Relaxed structures from a DFT study of interstitial H at the I1 stacking fault on (0001) in GaN (P63mc)

They can include metastable forms and reference structures, such as a clean host or a free molecule. Learned potentials proposed many of the starting structures, and made any amorphous part.

A guest at one site (Ga108HN108, charge +1), relaxed in r2SCAN:
217
Lattice="9.551 -5.5143 0 0 11.0286 0 -1.5918 0.9191 23.3344" pbc="T T T"
N 7.947 -2.76 1.946
N 3.179 -0.01 1.949
N -0.009 5.512 1.949
N -0.007 11.015 1.947
N 6.361 -0.005 1.952
N 1.584 2.75 1.958
N 4.773 2.753 1.952
N 7.953 2.751 1.952
N 3.181 5.51 1.952
N 6.361 5.508 1.954
N 1.587 8.265 1.952
N 4.769 8.266 1.952
Ga 4.772 -0.926 2.583
Ga 7.952 -0.922 2.58
Ga -0.02 1.824 2.552
Ga 3.187 1.826 2.566
Ga 6.363 1.832 2.583
Ga 1.585 4.6 2.566
Ga 4.77 4.589 2.585
Ga 7.951 4.587 2.582
Ga -0.006 7.349 2.583
Ga 3.178 7.349 2.583
Ga 6.358 7.346 2.582
Ga 1.588 10.102 2.58
N 4.771 -0.925 4.543
N 7.954 -0.923 4.542
N -0.036 1.815 4.521
N 3.176 1.827 4.535
N 6.361 1.831 4.544
N 1.58 4.591 4.535
N 4.765 4.587 4.549
N 7.951 4.588 4.543
N -0.006 7.348 4.543
N 3.177 7.346 4.544
N 6.359 7.345 4.543
N 1.588 10.103 4.542
Ga 1.547 2.729 5.027
Ga 7.942 -2.758 5.165
Ga 3.18 -0.012 5.172
Ga 6.361 -0.005 5.177
Ga 4.774 2.747 5.173
Ga 7.953 2.752 5.174
Ga -0.01 5.514 5.172
Ga 3.176 5.514 5.173
Ga 6.36 5.508 5.177
Ga 1.586 8.265 5.177
Ga 4.77 8.265 5.174
Ga -0.007 11.01 5.165
H 2.557 3.312 6.768
N 7.984 -2.75 7.127
N 0.021 0.014 7.127
N 3.192 -0.035 7.133
N 6.365 0 7.135
N 4.762 2.748 7.142
N 1.709 2.822 7.088
N 7.958 2.77 7.131
N -0.024 5.535 7.133
N 3.171 5.504 7.142
N 6.367 5.512 7.135
N 1.593 8.266 7.135
N 4.788 8.26 7.131
Ga 4.793 -0.943 7.783
Ga 7.95 -0.909 7.785
Ga -0.051 1.806 7.794
Ga 6.378 1.84 7.779
Ga 4.78 4.595 7.793
Ga 7.958 4.599 7.778
Ga 6.372 7.346 7.778
Ga -0.01 7.376 7.783
Ga 3.193 7.357 7.779
Ga 1.598 10.093 7.785
Ga 3.272 1.726 7.857
Ga 1.541 4.724 7.857
N 6.382 -3.675 9.726
N 1.6 -0.921 9.731
N 4.782 -0.921 9.732
N 7.964 -0.915 9.731
N 6.374 1.842 9.729
N 0.025 1.85 9.71
N 4.78 4.596 9.737
N 7.97 4.603 9.726
N 0.003 7.356 9.732
N 3.192 7.352 9.729
N 3.196 1.826 9.763
N 1.59 4.608 9.762
Ga 4.786 -2.76 10.378
Ga 7.965 -2.749 10.376
Ga 0.012 -0.002 10.376
Ga 3.191 -0.021 10.401
Ga 6.37 0.004 10.379
Ga 1.606 2.763 10.388
Ga 4.793 2.762 10.393
Ga 7.964 2.764 10.378
Ga -0.012 5.528 10.4
Ga 3.199 5.524 10.393
Ga 6.377 5.517 10.378
Ga 1.598 8.268 10.379
N 4.783 -2.759 12.324
N 7.969 -2.757 12.319
N 0.007 0.005 12.319
N 3.189 -0.005 12.337
N 6.372 0.001 12.325
N 1.597 2.758 12.326
N 4.782 2.757 12.333
N 7.964 2.76 12.324
N 0.001 5.518 12.337
N 3.189 5.516 12.333
N 6.373 5.515 12.324
N 1.597 8.271 12.325
Ga 7.964 -4.595 12.974
Ga 6.374 -1.838 12.973
Ga 1.597 0.919 12.979
Ga 4.782 0.918 12.98
Ga 7.959 0.924 12.98
Ga 0.004 3.677 12.979
Ga 3.19 3.677 12.981
Ga 6.374 3.679 12.979
Ga 1.596 6.435 12.98
Ga 4.783 6.434 12.979
Ga 0.006 9.192 12.973
Ga 3.19 9.185 12.98
N 7.963 -4.596 14.919
N 3.187 -1.841 14.924
N 6.372 -1.839 14.919
N 1.595 0.919 14.922
N 4.779 0.918 14.924
N 7.961 0.92 14.924
N 0.003 3.675 14.922
N 3.186 3.675 14.924
N 6.371 3.676 14.923
N 1.595 6.433 14.924
N 4.779 6.432 14.923
N 0.003 9.191 14.919
Ga 4.78 -2.758 15.566
Ga 7.962 -2.758 15.566
Ga 0.002 -0.001 15.565
Ga 3.186 -0.002 15.566
Ga 6.37 -0.002 15.567
Ga 1.594 2.756 15.567
Ga 4.779 2.756 15.567
Ga 7.963 2.758 15.566
Ga 0.002 5.514 15.566
Ga 3.187 5.514 15.567
Ga 6.371 5.514 15.566
Ga 1.594 8.271 15.566
N 4.777 -2.759 17.514
N 7.96 -2.759 17.514
N 3.184 -0.002 17.514
N 6.368 -0.003 17.515
N 1.592 2.755 17.515
N 4.776 2.755 17.515
N 7.96 2.755 17.514
N 0.001 5.512 17.514
N 3.184 5.512 17.515
N 6.369 5.513 17.514
N 1.592 8.269 17.514
N 0.001 11.027 17.514
Ga 6.368 -1.841 18.154
Ga 1.592 0.917 18.154
Ga 4.776 0.917 18.153
Ga 7.96 0.917 18.154
Ga 0 3.674 18.155
Ga 3.184 3.674 18.154
Ga 6.368 3.674 18.153
Ga 1.592 6.431 18.154
Ga 4.776 6.431 18.153
Ga 7.96 6.431 18.154
Ga 0.001 9.189 18.154
Ga 3.184 9.188 18.153
N 6.366 -1.842 20.106
N 1.59 0.916 20.106
N 4.774 0.916 20.105
N 7.958 0.916 20.106
N -0.002 3.673 20.107
N 3.182 3.673 20.106
N 6.366 3.673 20.105
N 1.59 6.43 20.106
N 4.774 6.43 20.105
N 7.957 6.43 20.106
N -0.001 9.187 20.105
N 3.182 9.187 20.105
Ga 7.957 -2.761 20.742
Ga 3.182 -0.004 20.74
Ga 6.365 -0.003 20.739
Ga 1.59 2.754 20.742
Ga 4.774 2.754 20.741
Ga 7.957 2.754 20.74
Ga -0.002 5.511 20.742
Ga 3.182 5.511 20.741
Ga 6.365 5.51 20.74
Ga 1.59 8.268 20.741
Ga 4.773 8.267 20.74
Ga -0.001 11.025 20.74
N 7.955 -2.762 22.698
N 3.181 -0.005 22.695
N 6.363 -0.003 22.694
N 1.588 2.752 22.698
N 4.772 2.752 22.696
N 7.955 2.754 22.695
N -0.004 5.51 22.698
N 3.18 5.51 22.696
N 6.362 5.509 22.695
N 1.588 8.267 22.696
N 4.77 8.266 22.695
N -0.003 11.023 22.694
Ga 6.36 -1.841 23.323
Ga 1.589 0.912 23.325
Ga 4.771 0.915 23.328
Ga 7.953 0.916 23.325
Ga -0.004 3.672 23.327
Ga 3.182 3.673 23.327
Ga 6.363 3.671 23.328
Ga 1.59 6.43 23.327
Ga 4.771 6.428 23.329
Ga 7.955 6.424 23.323
Ga -0.004 9.185 23.328
Ga 3.179 9.186 23.328

A guest at one site (Ga108HN108, charge +1), relaxed in r2SCAN:
217
Lattice="9.551 -5.5143 0 0 11.0286 0 -1.5918 0.9191 23.3344" pbc="T T T"
N 7.955 -2.752 1.941
N 6.373 -0.001 1.939
N 7.965 2.762 1.941
N -0.004 5.519 1.941
N 3.184 5.523 1.939
N 6.373 5.519 1.941
N 1.592 8.268 1.941
N 4.776 8.268 1.941
N -0.005 11.028 1.939
N 3.184 0.004 1.966
N 1.594 2.758 1.966
N 4.774 2.758 1.966
Ga 6.368 -3.674 2.577
Ga 4.789 -0.926 2.561
Ga 7.963 -0.918 2.579
Ga -0.014 1.834 2.561
Ga 3.184 1.84 2.589
Ga 6.383 1.834 2.561
Ga 1.591 4.614 2.561
Ga 4.778 4.614 2.561
Ga 7.957 4.596 2.579
Ga 0.001 7.355 2.577
Ga 3.184 7.358 2.579
Ga 1.58 10.103 2.561
N 6.368 -3.674 4.535
N 4.798 -0.935 4.517
N 7.962 -0.918 4.538
N -0.026 1.83 4.517
N 6.395 1.83 4.517
N 1.588 4.626 4.517
N 4.781 4.626 4.517
N 7.958 4.596 4.538
N 0.001 7.355 4.535
N 3.184 7.357 4.538
N 1.571 10.094 4.517
N 3.184 1.84 4.619
Ga 3.184 -0.086 5.09
Ga 1.516 2.804 5.09
Ga 4.853 2.804 5.09
Ga 7.947 -2.752 5.177
Ga 6.374 -0.001 5.173
Ga 7.973 2.762 5.178
Ga -0.008 5.527 5.177
Ga 3.184 5.523 5.173
Ga 6.377 5.527 5.178
Ga 1.588 8.261 5.178
Ga 4.781 8.261 5.178
Ga -0.005 11.028 5.173
N 4.776 -2.753 7.132
N 7.961 -2.755 7.132
N 0.004 0.004 7.129
N 3.184 -0.039 7.079
N 6.365 0.004 7.129
Ga 3.184 1.84 7.072
N 1.556 2.78 7.079
N 4.812 2.78 7.079
N 7.959 2.759 7.132
N 0.002 5.516 7.132
N 3.184 5.513 7.129
N 6.367 5.516 7.132
N 1.593 8.275 7.132
Ga 6.368 -3.674 7.777
Ga 4.785 -0.92 7.778
Ga 7.961 -0.917 7.776
Ga -0.007 1.834 7.778
Ga 6.375 1.834 7.778
Ga 1.594 4.607 7.778
Ga 4.775 4.607 7.778
Ga 7.959 4.597 7.776
Ga 0.001 7.355 7.777
Ga 3.184 7.356 7.776
Ga 1.584 10.109 7.778
H 3.185 1.84 8.986
N 6.368 -3.674 9.727
N 1.598 -0.916 9.728
N 4.771 -0.916 9.728
N 7.955 -0.914 9.726
N 0.004 1.845 9.728
N 6.365 1.845 9.728
N 1.591 4.593 9.728
N 4.778 4.593 9.728
N 7.965 4.6 9.726
N 3.184 7.349 9.726
N 0.001 7.355 9.727
N 3.185 1.84 9.995
Ga 7.953 -2.751 10.374
Ga 3.184 -0.064 10.439
Ga 0.003 0.003 10.377
Ga 6.366 0.003 10.377
Ga 1.535 2.792 10.439
Ga 4.833 2.792 10.439
Ga 7.967 2.764 10.374
Ga -0.006 5.521 10.374
Ga 3.184 5.514 10.377
Ga 6.375 5.521 10.374
Ga 1.593 8.265 10.374
Ga 4.776 8.265 10.374
N 4.775 -2.757 12.324
N 7.958 -2.753 12.323
N 0.003 0.004 12.324
N 6.366 0.004 12.324
N 7.961 2.762 12.324
N -0.002 5.517 12.323
N 3.184 5.514 12.324
N 6.371 5.517 12.323
N 1.594 8.271 12.323
N 3.184 -0.012 12.366
N 1.58 2.767 12.365
N 4.789 2.767 12.366
Ga 7.961 -4.59 12.974
Ga 6.365 -1.836 12.974
Ga 1.588 0.919 12.992
Ga 4.781 0.919 12.992
Ga 7.959 0.924 12.974
Ga -0.013 3.687 12.994
Ga 3.184 3.683 12.992
Ga 6.382 3.687 12.994
Ga 1.591 6.433 12.974
Ga 4.778 6.433 12.974
Ga 0.004 9.192 12.974
Ga 3.184 9.176 12.994
N 7.961 -4.592 14.921
N 6.367 -1.836 14.921
N 1.592 0.921 14.933
N 4.777 0.921 14.933
N 7.959 0.922 14.921
N -0.004 3.681 14.934
N 3.184 3.679 14.933
N 6.373 3.681 14.934
N 1.592 6.434 14.921
N 4.777 6.434 14.921
N 0.002 9.193 14.921
N 3.184 9.187 14.934
Ga 4.778 -2.758 15.569
Ga 7.957 -2.755 15.569
Ga -0.001 0.001 15.568
Ga 3.184 0 15.57
Ga 6.37 0.001 15.568
Ga 1.59 2.761 15.571
Ga 4.778 2.761 15.57
Ga 7.963 2.759 15.569
Ga 0 5.519 15.569
Ga 3.184 5.519 15.568
Ga 6.37 5.52 15.569
Ga 1.591 8.271 15.569
N 4.777 -2.756 17.516
N 7.96 -2.755 17.517
N 0 0.002 17.516
N 3.184 0.002 17.518
N 6.369 0.002 17.517
N 1.592 2.76 17.519
N 4.776 2.76 17.518
N 7.961 2.759 17.516
N 0.001 5.517 17.517
N 3.184 5.517 17.516
N 6.369 5.518 17.517
N 1.592 8.273 17.517
Ga 7.96 -4.593 18.156
Ga 3.184 -1.836 18.153
Ga 6.369 -1.836 18.154
Ga 1.592 0.922 18.155
Ga 4.776 0.921 18.154
Ga 7.961 0.921 18.154
Ga 0 3.679 18.155
Ga 3.184 3.679 18.155
Ga 6.368 3.679 18.153
Ga 1.592 6.435 18.156
Ga 4.776 6.435 18.154
Ga 0.001 9.193 18.154
N 7.961 -4.592 20.107
N 3.184 -1.835 20.104
N 6.369 -1.836 20.105
N 1.592 0.922 20.107
N 4.775 0.922 20.106
N 7.961 0.921 20.105
N 0.001 3.678 20.107
N 3.183 3.678 20.107
N 6.367 3.678 20.104
N 1.592 6.434 20.107
N 4.775 6.435 20.105
N 0.001 9.194 20.105
Ga 4.776 -2.755 20.736
Ga 7.961 -2.754 20.741
Ga 0.002 0.003 20.741
Ga 3.183 0.002 20.74
Ga 6.368 0.002 20.736
Ga 1.592 2.76 20.742
Ga 4.776 2.76 20.74
Ga 7.96 2.76 20.736
Ga 0 5.515 20.741
Ga 3.185 5.515 20.741
Ga 6.368 5.516 20.736
Ga 1.593 8.274 20.736
N 4.776 -2.755 22.689
N 7.961 -2.753 22.697
N 0.003 0.003 22.697
N 3.182 0.003 22.697
N 6.368 0.002 22.688
N 1.593 2.76 22.701
N 4.775 2.761 22.697
N 7.96 2.76 22.689
N 0 5.514 22.697
N 3.185 5.514 22.697
N 6.368 5.517 22.688
N 1.593 8.274 22.688
Ga 7.958 -4.594 23.318
Ga 3.184 -1.839 23.32
Ga 6.365 -1.834 23.32
Ga 1.593 0.923 23.331
Ga 4.778 0.92 23.318
Ga 7.957 0.923 23.32
Ga 0.002 3.678 23.331
Ga 3.183 3.678 23.331
Ga 6.371 3.68 23.32
Ga 1.593 6.438 23.318
Ga 4.779 6.437 23.32
Ga 0.001 9.19 23.32

A guest at one site (Ga108HN108, charge +1), relaxed in r2SCAN:
217
Lattice="9.551 -5.5143 0 0 11.0286 0 -1.5918 0.9191 23.3344" pbc="T T T"
Ga 4.781 -2.76 0.01
Ga 7.966 -2.76 0.013
Ga 0.006 -0.002 0.008
Ga 3.188 -0.001 0.01
Ga 6.373 -0.002 0.01
Ga 1.597 2.755 0.008
Ga 4.779 2.756 0.01
Ga 7.965 2.756 0.01
Ga 0.006 5.513 0.011
Ga 3.189 5.511 0.012
Ga 6.374 5.51 0.011
Ga 1.596 8.271 0.01
N 4.778 -2.758 1.957
N 7.962 -2.758 1.959
N 0.002 -0.001 1.956
N 3.186 0 1.957
N 6.369 -0.001 1.957
N 1.594 2.756 1.956
N 4.777 2.756 1.957
N 7.961 2.757 1.957
N 0.002 5.514 1.958
N 3.186 5.513 1.958
N 6.37 5.513 1.958
N 1.594 8.272 1.957
Ga 6.369 -3.677 2.597
Ga 1.594 -0.919 2.597
Ga 4.777 -0.92 2.597
Ga 7.961 -0.919 2.597
Ga 0.002 1.837 2.597
Ga 3.185 1.838 2.597
Ga 6.369 1.837 2.596
Ga 1.593 4.595 2.597
Ga 4.777 4.594 2.597
Ga 7.961 4.595 2.597
Ga 0.002 7.352 2.597
Ga 3.185 7.352 2.597
N 6.365 -3.675 4.547
N 1.591 -0.918 4.548
N 4.774 -0.918 4.548
N 7.957 -0.918 4.547
N -0.002 1.839 4.548
N 3.182 1.839 4.548
N 6.365 1.838 4.547
N 1.59 4.597 4.548
N 4.774 4.595 4.547
N 7.957 4.596 4.548
N -0.001 7.354 4.547
N 3.183 7.354 4.547
Ga 4.774 -2.756 5.184
Ga 7.956 -2.756 5.182
Ga -0.002 0.001 5.183
Ga 3.182 0.001 5.184
Ga 6.365 0.001 5.185
Ga 1.59 2.758 5.183
Ga 4.774 2.758 5.184
Ga 7.957 2.757 5.182
Ga -0.003 5.516 5.182
Ga 3.183 5.516 5.182
Ga 6.364 5.516 5.182
Ga 1.59 8.272 5.183
N 4.771 -2.754 7.139
N 7.952 -2.754 7.136
N 3.179 0.002 7.138
N 6.362 0.002 7.14
N 1.587 2.761 7.137
N 4.771 2.759 7.138
N 7.953 2.757 7.136
N -0.008 5.519 7.135
N 3.181 5.518 7.135
N 6.359 5.517 7.136
N 1.587 8.273 7.137
N -0.006 11.03 7.137
Ga 4.771 -0.917 7.772
Ga 7.954 -0.916 7.771
Ga -0.007 1.842 7.763
Ga 3.18 1.841 7.768
Ga 6.362 1.84 7.772
Ga 1.586 4.603 7.761
Ga 4.769 4.597 7.771
Ga 7.949 4.595 7.762
Ga -0.006 7.356 7.769
Ga 3.179 7.355 7.771
Ga 6.362 7.355 7.771
Ga 1.587 10.111 7.767
N 4.767 -0.916 9.733
N 7.952 -0.915 9.73
N -0.009 1.842 9.72
N 3.175 1.842 9.727
N 6.358 1.839 9.731
N 1.583 4.612 9.715
N 4.765 4.596 9.73
N 7.941 4.594 9.716
N -0.008 7.361 9.727
N 3.178 7.357 9.729
N 6.36 7.354 9.729
N 1.583 10.113 9.726
Ga 3.175 0.003 10.349
Ga 1.581 2.778 10.327
Ga -0.022 11.026 10.327
Ga 7.951 -2.754 10.356
Ga 6.361 0.002 10.36
Ga 4.767 2.759 10.36
Ga 7.95 2.761 10.355
Ga -0.008 5.524 10.353
Ga 3.175 5.52 10.355
Ga 6.357 5.515 10.356
Ga 1.585 8.275 10.356
Ga 4.769 8.273 10.358
N 4.767 -2.753 12.323
N 7.95 -2.755 12.319
N 3.154 0.012 12.329
N 6.355 0.002 12.327
N 1.574 2.792 12.284
N 4.764 2.753 12.329
N 7.95 2.763 12.318
N -0.009 5.529 12.313
N 3.175 5.517 12.318
N 6.356 5.512 12.318
N 1.588 8.276 12.322
N -0.037 11.02 12.288
Ga 1.526 0.95 12.823
Ga 3.175 -1.834 12.945
Ga 4.761 0.915 12.948
Ga 7.951 0.929 12.948
Ga -0.018 3.696 12.944
Ga 3.173 3.681 12.949
Ga 4.768 6.431 12.948
Ga -0.006 9.189 12.947
Ga 6.36 -1.838 12.956
Ga 6.358 3.676 12.957
Ga 1.586 6.436 12.955
Ga 7.942 6.435 12.951
H 2.5 1 14.808
N 1.481 1.06 14.809
N 7.983 -4.601 14.912
N 6.367 -1.842 14.919
N 4.774 0.902 14.927
N 7.966 0.939 14.907
N -0.035 3.72 14.903
N 3.179 3.67 14.912
N 6.364 3.663 14.915
N 1.6 6.43 14.914
N 4.793 6.401 14.906
N 3.204 9.131 14.915
N 0.018 9.192 14.909
Ga 7.963 -2.76 15.557
Ga 6.424 -0.004 15.561
Ga 4.771 2.76 15.573
Ga 7.962 2.766 15.559
Ga 1.544 2.876 15.575
Ga -0.003 5.541 15.559
Ga 3.192 5.512 15.557
Ga 6.386 5.497 15.556
Ga 4.819 8.201 15.562
Ga 1.588 8.252 15.57
Ga -0.001 11.003 15.565
Ga 3.509 -0.254 15.744
N 7.968 -2.76 17.506
N 0.023 -0.002 17.499
N 6.378 -0.002 17.51
N 1.596 2.76 17.506
N 4.782 2.752 17.517
N 7.971 2.758 17.508
N 0.007 5.514 17.508
N 3.194 5.51 17.508
N 6.383 5.51 17.505
N 1.601 8.265 17.516
N 4.785 8.263 17.512
N 3.214 -0.026 17.572
Ga 7.971 -4.597 18.154
Ga 6.379 -1.844 18.163
Ga 1.597 0.925 18.154
Ga 4.815 0.934 18.199
Ga 7.974 0.921 18.163
Ga -0.001 3.679 18.165
Ga 3.193 3.677 18.164
Ga 6.38 3.676 18.16
Ga 1.6 6.423 18.161
Ga 4.79 6.419 18.162
Ga 3.19 9.14 18.209
Ga 0.01 9.186 18.163
N 7.971 -4.599 20.099
N 6.375 -1.842 20.106
N 1.605 0.916 20.095
N 4.789 0.918 20.125
N 7.968 0.917 20.106
N 0.007 3.673 20.106
N 3.192 3.673 20.106
N 6.376 3.673 20.104
N 1.6 6.429 20.106
N 4.786 6.428 20.106
N 0.009 9.188 20.105
N 3.192 9.179 20.131
Ga 4.791 -2.767 20.764
Ga 7.968 -2.762 20.753
Ga 0.01 -0.002 20.751
Ga 3.192 -0.003 20.759
Ga 6.382 -0.006 20.762
Ga 1.6 2.755 20.753
Ga 4.784 2.761 20.761
Ga 7.967 2.755 20.754
Ga 0.008 5.511 20.755
Ga 3.192 5.511 20.755
Ga 6.379 5.511 20.752
Ga 1.593 8.262 20.764
N 4.783 -2.761 22.705
N 7.965 -2.76 22.698
N 0.007 -0.001 22.696
N 3.189 -0.002 22.701
N 6.374 -0.003 22.704
N 1.597 2.754 22.697
N 4.781 2.757 22.703
N 7.965 2.755 22.699
N 0.005 5.512 22.699
N 3.189 5.512 22.699
N 6.374 5.512 22.697
N 1.595 8.268 22.705

A guest at one site (Ga108HN108, charge +1), relaxed in r2SCAN:
217
Lattice="9.551 -5.5143 0 0 11.0286 0 -1.5918 0.9191 23.3344" pbc="T T T"
Ga 4.779 -2.755 0.004
Ga 7.963 -2.755 0.007
Ga 0.003 0.002 0.006
Ga 3.187 0.003 0.005
Ga 6.372 0.002 0.005
Ga 1.595 2.76 0.005
Ga 4.779 2.761 0.005
Ga 7.964 2.761 0.006
Ga 0.004 5.518 0.005
Ga 3.187 5.518 0.007
Ga 6.372 5.517 0.006
Ga 1.594 8.274 0.005
N 4.777 -2.756 1.954
N 7.961 -2.756 1.956
N 0.001 0.001 1.956
N 3.185 0.001 1.956
N 6.369 0.001 1.955
N 1.593 2.759 1.956
N 4.776 2.759 1.955
N 7.961 2.759 1.955
N 0.001 5.516 1.955
N 3.185 5.516 1.956
N 6.369 5.515 1.955
N 1.593 8.273 1.955
Ga 6.368 -3.675 2.588
Ga 1.593 -0.918 2.59
Ga 4.777 -0.918 2.589
Ga 7.961 -0.917 2.589
Ga 0.001 1.84 2.591
Ga 3.185 1.84 2.59
Ga 6.368 1.839 2.587
Ga 1.593 4.597 2.59
Ga 4.776 4.597 2.588
Ga 7.96 4.596 2.591
Ga 0.001 7.354 2.589
Ga 3.185 7.354 2.588
N 6.366 -3.676 4.541
N 4.775 -0.92 4.544
N 7.958 -0.919 4.541
N -0.002 1.838 4.546
N 3.183 1.838 4.545
N 6.366 1.838 4.54
N 1.591 4.597 4.544
N 4.774 4.595 4.541
N 7.957 4.595 4.545
N -0.001 7.353 4.541
N 3.183 7.353 4.541
N 1.591 10.109 4.545
Ga 7.956 -2.756 5.173
Ga 3.184 -0.001 5.172
Ga 6.368 0.001 5.172
Ga 1.591 2.759 5.172
Ga 4.776 2.758 5.172
Ga 7.957 2.754 5.171
Ga -0.003 5.516 5.173
Ga 3.184 5.516 5.172
Ga 6.363 5.516 5.171
Ga 1.591 8.269 5.173
Ga 4.774 8.269 5.172
Ga -0.003 11.028 5.172
N 7.952 -2.756 7.13
N 3.184 -0.003 7.132
N 6.368 -0.001 7.128
N 7.954 2.749 7.126
N 1.589 2.76 7.132
N 4.775 2.758 7.13
N -0.007 5.517 7.129
N 3.183 5.517 7.128
N 6.357 5.515 7.127
N 1.589 8.266 7.13
N 4.773 8.266 7.128
N -0.008 11.025 7.132
Ga 4.783 -0.927 7.746
Ga -0.008 1.84 7.745
Ga 3.185 1.839 7.746
Ga 1.588 4.607 7.746
Ga 7.941 4.585 7.74
Ga 1.589 10.103 7.745
Ga 7.957 -0.919 7.764
Ga 6.363 1.834 7.763
Ga 4.769 4.595 7.763
Ga 6.364 7.349 7.764
Ga -0.005 7.352 7.764
Ga 3.182 7.352 7.764
N 4.793 -0.935 9.706
N 7.959 -0.921 9.724
N -0.006 1.835 9.712
N 3.179 1.836 9.712
N 6.357 1.831 9.723
N 1.586 4.62 9.706
N 4.763 4.591 9.723
N 7.923 4.575 9.697
N 6.366 7.347 9.724
N -0.006 7.355 9.724
N 3.181 7.354 9.724
N 1.585 10.107 9.712
Ga 3.214 -0.022 10.277
Ga 1.587 2.795 10.277
Ga -0.05 11 10.262
Ga 7.952 -2.757 10.355
Ga 6.37 -0.003 10.358
Ga 7.947 2.746 10.355
Ga 4.772 2.756 10.356
Ga -0.009 5.52 10.359
Ga 3.181 5.519 10.358
Ga 6.351 5.51 10.355
Ga 1.588 8.266 10.355
Ga 4.775 8.262 10.359
N 7.956 -2.758 12.316
N 3.189 -0.012 12.277
N 6.356 -0.003 12.318
N 1.583 2.769 12.277
N 4.767 2.753 12.318
N 7.95 2.753 12.314
N -0.003 5.509 12.319
N 3.175 5.508 12.318
N 6.358 5.51 12.314
N 1.589 8.27 12.316
N 4.769 8.273 12.319
N -0.053 10.999 12.258
Ga 1.55 0.895 12.424
Ga 6.361 -1.839 12.965
Ga 4.776 0.924 12.965
Ga 7.953 0.915 12.961
Ga -0.014 3.677 12.967
Ga 3.187 3.676 12.965
Ga 6.362 3.674 12.963
Ga 1.588 6.43 12.965
Ga 4.768 6.431 12.961
Ga 7.935 6.441 12.956
Ga -0.007 9.167 12.956
Ga 3.177 9.179 12.967
H 1.917 1.108 14.218
N 7.969 -4.593 14.905
N 3.19 -1.831 14.919
N 6.374 -1.837 14.916
N 4.775 0.917 14.918
N 7.963 0.925 14.911
N 0.009 3.68 14.919
N 3.18 3.678 14.918
N 6.366 3.676 14.914
N 1.596 6.44 14.916
N 4.782 6.435 14.911
N 0.006 9.199 14.905
N 1.636 0.946 15.176
Ga 4.787 -2.762 15.563
Ga 7.964 -2.753 15.567
Ga 6.381 0.002 15.563
Ga 4.777 2.759 15.57
Ga 7.959 2.76 15.56
Ga 0.001 5.528 15.563
Ga 3.192 5.526 15.563
Ga 6.369 5.514 15.56
Ga 1.597 8.275 15.567
Ga -0.031 11.011 15.579
Ga 3.265 -0.044 15.658
Ga 1.594 2.851 15.658
N 4.783 -2.754 17.511
N 7.968 -2.752 17.513
N 0.01 0.007 17.515
N 6.376 0.006 17.511
N 4.78 2.761 17.517
N 7.968 2.764 17.507
N 0.005 5.52 17.511
N 3.192 5.52 17.511
N 6.377 5.519 17.507
N 1.6 8.278 17.513
N 3.208 -0.006 17.572
N 1.597 2.783 17.572
Ga 7.965 -4.589 18.163
Ga 6.373 -1.833 18.159
Ga 1.601 0.925 18.177
Ga 4.798 0.929 18.185
Ga 7.967 0.927 18.158
Ga -0.007 3.693 18.184
Ga 3.203 3.692 18.185
Ga 6.376 3.682 18.157
Ga 1.598 6.437 18.159
Ga 4.786 6.437 18.158
Ga 0.008 9.194 18.163
Ga 3.194 9.178 18.184
N 7.965 -4.591 20.107
N 3.19 -1.84 20.122
N 6.372 -1.834 20.106
N 1.597 0.923 20.117
N 4.786 0.926 20.123
N 7.965 0.925 20.105
N 0 3.684 20.122
N 3.194 3.683 20.123
N 6.374 3.681 20.104
N 1.597 6.437 20.106
N 4.783 6.437 20.105
N 0.006 9.195 20.107
Ga 4.784 -2.756 20.756
Ga 7.961 -2.754 20.756
Ga 0.004 0.004 20.754
Ga 3.191 0.003 20.755
Ga 6.377 0.003 20.756
Ga 1.597 2.764 20.756
Ga 4.786 2.764 20.761
Ga 7.964 2.762 20.75
Ga 0.005 5.522 20.756
Ga 3.19 5.523 20.756
Ga 6.373 5.518 20.75
Ga 1.595 8.273 20.756
N 4.781 -2.755 22.702
N 7.962 -2.755 22.702
N 0.003 0.003 22.701
N 3.188 0.003 22.702
N 6.373 0.002 22.702
N 1.595 2.761 22.702
N 4.781 2.761 22.705
N 7.963 2.76 22.698
N 0.004 5.519 22.702
N 3.187 5.519 22.702
N 6.371 5.517 22.698
N 1.594 8.274 22.702
